Relaxed structures: I41/amd Sn(100) on Pm-3m YMg(110)

9 cells of Sn(100) on 8 of YMg(110), with [001] along [1-12]; the film is strained by +0.3% and −2.5% in the plane and +0.9% along its normal. The learned potential PET-MAD placed the film on the substrate, for up to three pairs of terminations. DFT then relaxed up to 6 Å on each side of the interface, with the rest of the substrate held and the rest of the film rigid, and the same atoms of each slab alone.

The interface (Mg40Sn72Y40), relaxed in r2SCAN+rVV10:
152
Lattice="7.6049 5.3775 0 -7.6049 16.1325 0 0 0 35.84" pbc="T T F"
Mg 1.899 2.679 6.906
Mg -1.903 8.057 6.906
Mg 1.899 8.057 6.906
Mg 5.702 8.057 6.906
Mg -5.705 13.434 6.906
Mg -1.903 13.434 6.906
Mg 1.899 13.434 6.906
Mg -1.903 18.812 6.906
Y -0.001 5.367 7.066
Y 3.801 5.367 7.066
Y -3.804 10.744 7.066
Y -0.001 10.744 7.066
Y 3.801 10.744 7.066
Y -3.804 16.122 7.066
Y -0.001 16.122 7.066
Y -0.001 21.499 7.066
Y -0.004 2.687 9.575
Y 3.798 2.687 9.575
Y -0.004 8.065 9.575
Y 3.798 8.065 9.575
Y -3.807 13.442 9.575
Y -0.004 13.442 9.575
Y 3.798 13.442 9.575
Y -0.004 18.82 9.575
Mg -1.901 5.377 9.662
Mg 1.901 5.377 9.662
Mg 5.704 5.377 9.662
Mg -1.901 10.755 9.662
Mg 1.901 10.755 9.662
Mg -5.704 16.132 9.662
Mg -1.901 16.132 9.662
Mg 1.901 16.132 9.662
Y 0 0 12.291
Mg 1.901 2.689 12.291
Y 0 5.378 12.291
Y 3.803 5.378 12.291
Mg -1.901 8.066 12.291
Mg 1.901 8.066 12.291
Mg 5.704 8.066 12.291
Y -3.803 10.755 12.291
Y 0 10.755 12.291
Y 3.803 10.755 12.291
Mg -5.704 13.444 12.291
Mg -1.901 13.444 12.291
Mg 1.901 13.444 12.291
Y -3.802 16.133 12.291
Y 0 16.133 12.291
Mg -1.901 18.821 12.291
Y 0.015 2.688 14.921
Y 3.777 8.079 14.906
Mg 1.901 10.762 14.895
Y 0.025 13.444 14.903
Y -3.818 13.456 14.923
Mg -5.705 16.139 14.872
Y 3.81 2.697 14.953
Mg -1.935 5.355 14.965
Mg 1.903 5.383 15.03
Mg 5.729 5.405 14.995
Y -3.792 8.088 14.955
Y -0.009 8.057 14.956
Mg -1.865 10.79 14.969
Mg -1.925 16.117 14.99
Mg 1.897 16.139 15.029
Y -0.008 18.825 14.956
Mg 5.663 8.051 17.495
Mg -1.848 13.472 17.495
Y 0.148 10.478 17.602
Y 3.661 11.049 17.595
Mg 1.595 13.57 17.647
Y -7.402 15.913 17.604
Y -3.999 16.362 17.595
Mg 1.648 2.843 17.654
Y 3.9 5.227 17.683
Y -0.134 5.527 17.662
Mg 2.204 7.961 17.652
Mg -1.904 8.08 17.706
Y -3.677 10.632 17.663
Mg -5.449 13.309 17.66
Y -0.105 16.312 17.682
Mg -1.908 18.835 17.673
Sn 3.709 2.981 19.988
Sn 1.796 5.272 20.016
Sn 0.301 7.921 19.956
Sn 3.487 13.625 19.955
Sn 1.995 16.281 20.016
Sn 0.08 18.569 19.984
Sn -0.761 3.458 20.065
Sn 6.127 4.927 20.1
Sn -2.147 6.086 20.098
Sn 4.261 7.19 20.093
Sn -1.67 10.087 20.095
Sn -3.058 12.72 20.06
Sn -0.473 14.367 20.099
Sn -2.339 16.629 20.103
Sn 1.218 1.297 20.165
Sn 2.829 9.67 20.187
Sn 0.952 11.883 20.189
Sn -5.035 14.879 20.164
Sn 1.682 5.23 22.925
Sn 2.11 16.327 22.924
Sn 3.83 3.156 23
Sn -0.87 3.446 23.024
Sn 6.311 4.977 22.998
Sn -2.086 6.169 23.001
Sn 0.441 7.949 22.965
Sn -1.729 10.01 22.998
Sn -2.945 12.734 23.022
Sn 3.348 13.606 22.964
Sn -2.523 16.579 23.002
Sn -0.04 18.401 22.996
Sn 1.283 1.37 23.074
Sn 4.169 7.032 23.055
Sn 2.976 9.773 23.088
Sn 0.812 11.784 23.091
Sn -0.379 14.527 23.058
Sn -5.1 14.808 23.073
Sn 2.031 1.906 25.962
Sn 4.566 3.699 25.962
Sn 0.914 4.702 25.961
Sn 7.101 5.491 25.962
Sn 3.449 6.494 25.961
Sn -1.349 6.686 25.962
Sn 5.984 8.287 25.961
Sn 1.186 8.479 25.962
Sn -2.466 9.482 25.961
Sn 3.721 10.271 25.962
Sn 0.069 11.274 25.961
Sn -4.729 11.466 25.962
Sn 2.604 13.066 25.961
Sn -2.194 13.259 25.962
Sn -5.846 14.262 25.961
Sn 0.341 15.051 25.962
Sn -3.311 16.054 25.961
Sn -0.776 17.846 25.961
Sn 1.355 1.439 28.857
Sn 3.89 3.232 28.857
Sn -0.966 3.383 28.855
Sn 6.425 5.024 28.857
Sn 1.569 5.175 28.855
Sn -2.025 6.219 28.857
Sn 4.104 6.968 28.855
Sn 0.51 8.012 28.857
Sn 3.045 9.804 28.857
Sn -1.811 9.955 28.855
Sn 0.724 11.748 28.855
Sn -2.87 12.792 28.857
Sn 3.259 13.54 28.855
Sn -0.335 14.584 28.857
Sn -5.191 14.735 28.855
Sn 2.2 16.377 28.857
Sn -2.656 16.528 28.855
Sn -0.121 18.32 28.855

The strained slab of I41/amd Sn(100) alone (Sn72), relaxed in r2SCAN+rVV10:
72
Lattice="7.6049 5.3775 0 -7.6049 16.1325 0 0 0 22.4" pbc="T T F"
Sn 2.331 2.127 6.928
Sn 4.865 3.92 6.925
Sn 0.604 4.493 6.93
Sn 7.4 5.712 6.926
Sn 3.138 6.286 6.931
Sn -1.051 6.907 6.927
Sn 5.673 8.079 6.929
Sn 1.484 8.7 6.927
Sn -2.77 9.278 6.928
Sn 4.018 10.493 6.929
Sn -0.235 11.07 6.926
Sn -4.436 11.685 6.923
Sn 2.299 12.862 6.927
Sn -1.899 13.477 6.926
Sn -6.151 14.057 6.928
Sn 0.635 15.27 6.924
Sn -3.616 15.849 6.926
Sn -1.081 17.641 6.929
Sn 1.263 1.375 9.64
Sn 3.798 3.168 9.639
Sn -0.866 3.458 9.64
Sn 6.333 4.961 9.639
Sn 1.67 5.25 9.641
Sn -2.119 6.154 9.639
Sn 4.205 7.043 9.641
Sn 0.416 7.946 9.639
Sn 2.951 9.739 9.64
Sn -1.71 10.03 9.64
Sn 0.824 11.822 9.639
Sn -2.961 12.728 9.639
Sn 3.359 13.615 9.64
Sn -0.426 14.521 9.639
Sn -5.089 14.811 9.639
Sn 2.109 16.314 9.637
Sn -2.555 16.603 9.639
Sn -0.02 18.396 9.64
Sn 2.026 1.91 12.63
Sn 4.561 3.702 12.63
Sn 0.91 4.705 12.629
Sn 7.096 5.495 12.63
Sn 3.445 6.497 12.629
Sn -1.354 6.69 12.63
Sn 5.98 8.29 12.629
Sn 1.181 8.482 12.63
Sn -2.47 9.485 12.629
Sn 3.716 10.275 12.63
Sn 0.065 11.277 12.629
Sn -4.734 11.47 12.63
Sn 2.6 13.07 12.629
Sn -2.199 13.262 12.63
Sn -5.85 14.265 12.629
Sn 0.336 15.055 12.63
Sn -3.315 16.058 12.629
Sn -0.78 17.85 12.629
Sn 1.351 1.443 15.524
Sn 3.886 3.235 15.524
Sn -0.97 3.386 15.523
Sn 6.421 5.028 15.524
Sn 1.565 5.179 15.523
Sn -2.029 6.223 15.524
Sn 4.1 6.971 15.523
Sn 0.506 8.015 15.524
Sn 3.041 9.808 15.524
Sn -1.815 9.959 15.523
Sn 0.72 11.751 15.523
Sn -2.874 12.795 15.524
Sn 3.255 13.544 15.523
Sn -0.339 14.588 15.524
Sn -5.195 14.739 15.523
Sn 2.196 16.38 15.524
Sn -2.66 16.531 15.523
Sn -0.125 18.324 15.523
